Relaxed surfaces of Ge3NiCo2 (Cmmm)

Miller indices refer to the conventional cell with roughly a = 5.0 Å, b = 8.6 Å, c = 3.9 Å. A slab's termination, or an adsorbate's site, needn't be the most stable one. Unless it was free, the lattice is the bulk crystal's, which may come from another functional.

A (001) slab (8 Co, 12 Ge and 4 Ni atoms), relaxed in r2SCAN with the first 12 atoms held:
24
Lattice="4.8746 0 0 -2.3296 4.2819 0 0 0 27.7016" pbc="T T F"
Ge 2.507 1.407 10.919
Ge 0.038 2.875 10.919
Ge 0 0 12.874
Co 2.437 0 12.874
Co -1.165 2.141 12.874
Ni 1.273 2.141 12.874
Ge 2.507 1.407 14.828
Ge 0.038 2.875 14.828
Ge 0 0 16.783
Co 2.437 0 16.783
Co -1.165 2.141 16.783
Ni 1.273 2.141 16.783
Ge 2.469 1.429 6.961
Ge 0.076 2.853 6.961
Ge 0 0 8.912
Co 2.437 0 8.967
Co -1.165 2.141 8.965
Ni 1.273 2.141 9.021
Ge 2.512 1.406 18.741
Ge 0.033 2.876 18.741
Co 2.437 0 20.598
Co -1.165 2.141 20.6
Ni 1.273 2.141 20.619
Ge 0 0 20.907

A (001) slab (16 Co, 24 Ge and 8 Ni atoms), relaxed in r2SCAN with the first 20 atoms held:
48
Lattice="4.8746 0 0 -0.2155 8.5638 0 0 0 29.6561" pbc="T T F"
Ge 0 0 12.874
Co 2.437 0 12.874
Co 1.165 2.141 12.874
Ni 3.602 2.141 12.874
Co -0.108 4.282 12.874
Ge 2.33 4.282 12.874
Ni 1.057 6.423 12.874
Co 3.494 6.423 12.874
Ge 2.368 1.407 14.828
Ge -0.038 2.875 14.828
Ge 4.697 5.689 14.828
Ge 2.291 7.156 14.828
Ge 0 0 16.783
Co 2.437 0 16.783
Co 1.165 2.141 16.783
Ni 3.602 2.141 16.783
Co -0.108 4.282 16.783
Ge 2.33 4.282 16.783
Ni 1.057 6.423 16.783
Co 3.494 6.423 16.783
Ge -0.127 5.635 7.062
Ge 2.241 7.211 7.062
Ge 4.86 0.073 8.78
Ge 2.345 4.209 8.78
Co 2.429 0.019 8.975
Co -0.1 4.263 8.975
Ni 1.057 6.423 9.032
Co 3.494 6.423 8.969
Co 1.165 2.141 9.089
Ni 3.602 2.141 9.053
Ge 2.367 1.395 10.93
Ge -0.038 2.887 10.93
Ge 4.689 5.671 10.892
Ge 2.3 7.175 10.892
Ge 4.697 5.677 18.727
Ge 2.292 7.169 18.727
Ge 2.36 1.389 18.764
Ge -0.03 2.893 18.764
Ni 3.602 2.141 20.624
Ni 1.057 6.423 20.603
Co 3.494 6.423 20.567
Co 1.165 2.141 20.687
Co 4.759 4.301 20.681
Co 2.23 8.545 20.681
Ge 2.315 4.355 20.876
Ge -0.201 8.491 20.876
Ge 2.418 1.353 22.594
Ge 4.787 2.929 22.594

A (010) slab (12 Co, 18 Ge and 6 Ni atoms), relaxed in r2SCAN with the first 12 atoms held:
36
Lattice="4.9812 0 0 0 7.8181 0 0 0 25.1551" pbc="T T F"
Ni 0 0 11.2
Ge 2.491 0 11.2
Ni 0 3.909 11.2
Ge 2.491 3.909 11.2
Ge 0 1.955 12.636
Ge 0 5.864 12.636
Co 1.245 0 13.295
Co 3.736 0 13.295
Co 1.245 3.909 13.295
Co 3.736 3.909 13.295
Ge 2.491 1.955 13.955
Ge 2.491 5.864 13.955
Ge 0 0 7.033
Ni 2.491 0 6.999
Ge 0 3.909 7.033
Ni 2.491 3.909 6.999
Ge 2.491 1.955 8.269
Ge 2.491 5.864 8.269
Co 1.254 0 9.116
Co 3.727 0 9.116
Co 1.254 3.909 9.116
Co 3.727 3.909 9.116
Ge 0 1.955 9.716
Ge 0 5.864 9.716
Ge 0 0 15.362
Ni 2.491 0 15.388
Ge 0 3.909 15.362
Ni 2.491 3.909 15.388
Ge 2.491 1.955 17.009
Ge 2.491 5.864 17.009
Co 1.185 0 17.388
Co 3.796 0 17.388
Co 1.185 3.909 17.388
Co 3.796 3.909 17.388
Ge 0 1.955 17.984
Ge 0 5.864 17.984

A (110) slab (12 Co, 18 Ge and 6 Ni atoms), relaxed in r2SCAN with the first 16 atoms held:
36
Lattice="4.8746 0 0 0 7.8181 0 0 0 26.8657" pbc="T T F"
Co 0.108 0 11.292
Ge 2.545 0 11.292
Co 0.108 3.909 11.292
Ge 2.545 3.909 11.292
Ge 0.177 1.955 12.699
Ge 0.177 5.864 12.699
Co 1.38 0 13.433
Ni 3.818 0 13.433
Co 1.38 3.909 13.433
Ni 3.818 3.909 13.433
Ge 2.583 1.955 14.166
Ge 2.583 5.864 14.166
Ge 0.215 0 15.574
Co 2.653 0 15.574
Ge 0.215 3.909 15.574
Co 2.653 3.909 15.574
Ge 0.052 3.909 7.061
Co 2.491 3.909 7.077
Ge 2.491 1.91 8.228
Ge 2.491 5.908 8.228
Ni 1.282 0 9.124
Co 3.604 0 9.247
Ni 1.276 3.909 9.195
Co 3.697 3.909 9.214
Ge 0.03 1.923 9.758
Ge 0.03 5.895 9.758
Ge 2.731 1.986 17.107
Ge 2.731 5.832 17.107
Co 4.031 3.909 17.619
Ni 1.484 0 17.67
Co 3.938 0 17.651
Ni 1.478 3.909 17.741
Ge 0.27 1.999 18.637
Ge 0.27 5.819 18.637
Co 0.269 0 19.788
Ge 2.709 0 19.804

A (131) slab (20 Co, 30 Ge and 10 Ni atoms), relaxed in r2SCAN with the first 16 atoms held:
60
Lattice="8.5665 0 0 -0.1226 9.2124 0 0 0 24.3587" pbc="T T F"
Co 0.184 2.768 11.145
Ge 4.467 2.768 11.145
Ge 0.123 7.374 11.145
Co 4.406 7.374 11.145
Co 2.356 2.124 12.179
Ni 6.639 2.124 12.179
Ge 1.593 4.409 12.208
Ge 7.342 4.445 12.15
Ni 2.295 6.73 12.179
Co 6.578 6.73 12.179
Ge 5.815 9.015 12.208
Ge 2.997 9.051 12.15
Ge 0.245 1.479 13.213
Co 4.528 1.479 13.213
Co 0.184 6.086 13.213
Ge 4.467 6.086 13.213
Ge 0.164 0.572 7.098
Ge 2.697 2.794 7.648
Ge 6.256 2.786 7.653
Ge 1.478 7.263 7.936
Ge 7.15 7.312 7.874
Ni 2.344 0.446 8.101
Co 6.576 0.392 8.06
Co 1.907 4.941 8.099
Ni 6.894 5.004 8.134
Co 4.443 4.297 8.801
Co 4.478 1.917 8.877
Ge 0.133 4.039 9.165
Co 0.085 8.745 9.238
Ge 4.347 8.852 9.165
Ge 2.989 5.825 9.966
Ge 7.321 1.214 10.076
Co 6.473 3.449 10.102
Ni 2.418 3.462 10.115
Ge 5.849 5.783 10.06
Co 2.24 8.062 10.113
Ni 6.501 8.092 10.113
Ge 1.632 1.174 10.156
Ni 2.434 0.762 14.246
Co 6.695 0.792 14.245
Ni 6.516 5.391 14.244
Ge 7.303 7.68 14.202
Ge 3.086 3.071 14.298
Co 2.462 5.405 14.257
Ge 1.613 7.64 14.283
Ge 5.945 3.029 14.393
Co 0.283 0.109 15.121
Ge 4.587 0.002 15.194
Ge 0.235 4.815 15.194
Co 4.456 6.937 15.482
Co 4.492 4.557 15.557
Ni 2.04 3.85 16.225
Co 7.027 3.913 16.259
Ni 6.591 8.408 16.258
Co 2.359 8.462 16.299
Ge 7.456 1.591 16.423
Ge 1.784 1.542 16.485
Ge 2.679 6.068 16.706
Ge 6.238 6.06 16.71
Ge 0.203 8.281 17.26

A (221) slab (12 Co, 18 Ge and 6 Ni atoms), relaxed in r2SCAN with the first 12 atoms held:
36
Lattice="4.8746 0 0 2.3296 8.9138 0 0 0 23.9997" pbc="T T F"
Ge 2.583 1.705 10.766
Co 1.38 3.772 11.061
Ni 3.818 3.772 11.061
Ge 2.545 8.229 11.061
Co 4.982 8.229 11.061
Ge 5.052 5.838 11.356
Ge 2.583 5.133 12.643
Co 2.653 2.743 12.939
Ge 5.09 2.743 12.939
Ni 3.818 7.2 12.939
Co 6.255 7.2 12.939
Ge 2.722 0.353 13.234
Ge 5.05 3.851 6.936
Ge 2.572 1.349 7.285
Co 5.039 1.531 7.341
Co 3.683 5.81 7.378
Ni 6.229 5.918 7.444
Ge 2.53 8.016 7.395
Ge 4.91 7.28 8.81
Co 1.362 0.36 9.222
Ni 3.825 0.385 9.179
Ge 2.517 4.767 9.155
Co 4.958 4.852 9.222
Ge 5.059 2.459 9.448
Ge 2.576 8.513 14.552
Ni 1.48 1.673 14.82
Co 3.944 1.698 14.778
Co 2.678 6.12 14.778
Ge 5.118 6.205 14.845
Ge 2.725 3.692 15.19
Ge 5.104 2.956 16.605
Ni 1.406 5.054 16.556
Co 3.952 5.162 16.622
Co 0.266 0.527 16.658
Ge 2.733 0.709 16.715
Ge 2.585 7.121 17.064

A (201) slab (20 Co, 30 Ge and 10 Ni atoms), relaxed in r2SCAN with the first 16 atoms held:
60
Lattice="8.3806 0 0 0 9.2701 0 0 0 24.5224" pbc="T T F"
Ge 0 0.62 11.211
Ni 4.19 0.62 11.211
Ni 0 5.255 11.211
Ge 4.19 5.255 11.211
Ge 2.754 2.269 12.261
Ge 5.626 2.269 12.261
Co 2.095 4.586 12.261
Co 6.285 4.586 12.261
Ge 1.436 6.904 12.261
Ge 6.945 6.904 12.261
Co 2.095 9.221 12.261
Co 6.285 9.221 12.261
Ge 0 3.917 13.311
Ni 4.19 3.917 13.311
Ni 0 8.552 13.311
Ge 4.19 8.552 13.311
Ge 0 2.949 7.077
Ge 2.456 5.303 7.732
Ge 5.925 5.303 7.732
Ge 1.413 0.588 7.919
Ge 6.968 0.589 7.918
Co 2.174 2.88 8.099
Co 6.207 2.88 8.099
Co 1.722 7.496 8.139
Co 6.658 7.497 8.139
Ni 4.191 4.333 8.961
Ni 4.19 6.79 8.953
Ge 4.19 2.008 9.137
Ge 0 6.492 9.191
Ni 0 2.117 9.306
Ge 2.753 8.301 10.06
Ge 5.628 8.301 10.06
Co 2.086 1.303 10.174
Co 6.295 1.303 10.174
Ge 1.526 3.681 10.164
Ge 6.854 3.681 10.164
Co 2.193 5.951 10.177
Co 6.188 5.951 10.177
Co 2.086 3.234 14.349
Co 6.295 3.234 14.349
Co 2.193 7.856 14.346
Co 6.188 7.856 14.345
Ge 1.526 0.856 14.358
Ge 6.854 0.856 14.358
Ge 2.753 5.506 14.462
Ge 5.628 5.506 14.462
Ni 0 2.42 15.216
Ge 0 7.315 15.331
Ge 4.19 2.529 15.385
Ni 4.191 0.205 15.561
Ni 4.19 7.017 15.569
Co 2.174 1.657 16.423
Co 6.207 1.657 16.423
Co 1.722 6.311 16.383
Co 6.658 6.31 16.383
Ge 1.413 3.949 16.604
Ge 6.968 3.948 16.604
Ge 2.456 8.504 16.79
Ge 5.925 8.504 16.79
Ge 0 1.588 17.446
